Relaxed point defects in Sc5Ni4Si6 (Immm)

Each is one defect in a periodic cell, named by the atoms that it adds and removes. Nearby atoms may have rearranged, and its site needn't be the most stable one. Unless it was free, the lattice is the bulk crystal's, which may come from another functional.

One interstitial Cl atom (ClNi20Sc25Si30), relaxed in r2SCAN with the lattice free:
76
Lattice="0 -8.9324 -0.0001 -9.85 -13.3986 -6.6153 19.7 26.7973 0.0002" pbc="T T T"
Sc -7.851 -19.42 -6.575
Sc -7.851 -16.315 -6.575
Sc -5.879 -13.401 -6.575
Sc -3.931 -10.486 -6.575
Sc -3.931 -7.385 -6.575
Sc 0.001 -7.27 -6.575
Sc -2.487 -4.469 -6.575
Cl 0.001 -4.469 -6.575
Sc 2.488 -4.469 -6.575
Sc 0.001 -1.668 -6.575
Sc 3.932 -1.553 -6.575
Sc 3.932 1.548 -6.575
Sc 5.881 4.463 -6.575
Sc 7.852 7.377 -6.575
Sc 7.852 10.482 -6.575
Sc 9.851 13.396 -6.575
Si -5.888 -8.935 -5.381
Si -1.932 -8.935 -5.391
Si 1.933 -0.003 -5.391
Si 5.889 -0.003 -5.381
Si 9.851 8.93 -5.397
Si -3.981 -12.184 -4.495
Si -3.981 -5.686 -4.495
Si 3.983 -3.252 -4.495
Si 3.983 3.246 -4.495
Si 7.86 3.264 -4.525
Si 7.86 5.662 -4.525
Ni 9.851 6.791 -4.523
Ni 9.851 11.068 -4.523
Si 11.842 12.197 -4.525
Si 11.842 14.595 -4.525
Ni -5.92 -15.8 -4.295
Ni -5.921 -11.003 -4.294
Ni -1.991 -11.012 -4.319
Ni -1.991 -6.859 -4.319
Ni 1.993 -2.079 -4.319
Ni 1.993 2.074 -4.319
Ni 5.922 2.065 -4.294
Ni 5.922 6.862 -4.294
Si 0.001 -5.833 -4.145
Si 0.001 -3.105 -4.145
Sc -3.911 -8.935 -3.618
Sc 0.001 -0.003 -3.573
Sc 3.913 -0.003 -3.618
Sc 7.844 8.93 -3.609
Sc 11.857 8.93 -3.609
Sc 9.851 13.396 -2.961
Sc -2.006 -4.469 -2.925
Sc 2.007 -4.469 -2.925
Sc 5.939 4.463 -2.916
Sc 13.763 13.396 -2.916
Si 9.851 7.566 -2.389
Si 9.851 10.293 -2.389
Ni 3.93 -2.401 -2.24
Ni 3.93 2.396 -2.24
Ni 7.859 2.387 -2.215
Ni 7.859 6.54 -2.215
Ni 11.843 11.319 -2.215
Ni 11.843 15.472 -2.215
Ni 15.772 15.463 -2.24
Ni 15.772 20.261 -2.239
Si -1.99 -10.134 -2.009
Si -1.99 -7.736 -2.009
Ni 0.001 -6.607 -2.011
Ni 0.001 -2.331 -2.011
Si 1.992 -1.202 -2.009
Si 1.992 1.196 -2.009
Si 5.869 1.215 -2.039
Si 5.869 7.712 -2.039
Si 13.833 10.147 -2.039
Si 13.833 16.645 -2.039
Si 3.962 4.463 -1.153
Si 15.74 13.396 -1.153
Si 0.001 -4.469 -1.137
Si 7.918 4.463 -1.143
Si 11.783 13.396 -1.143
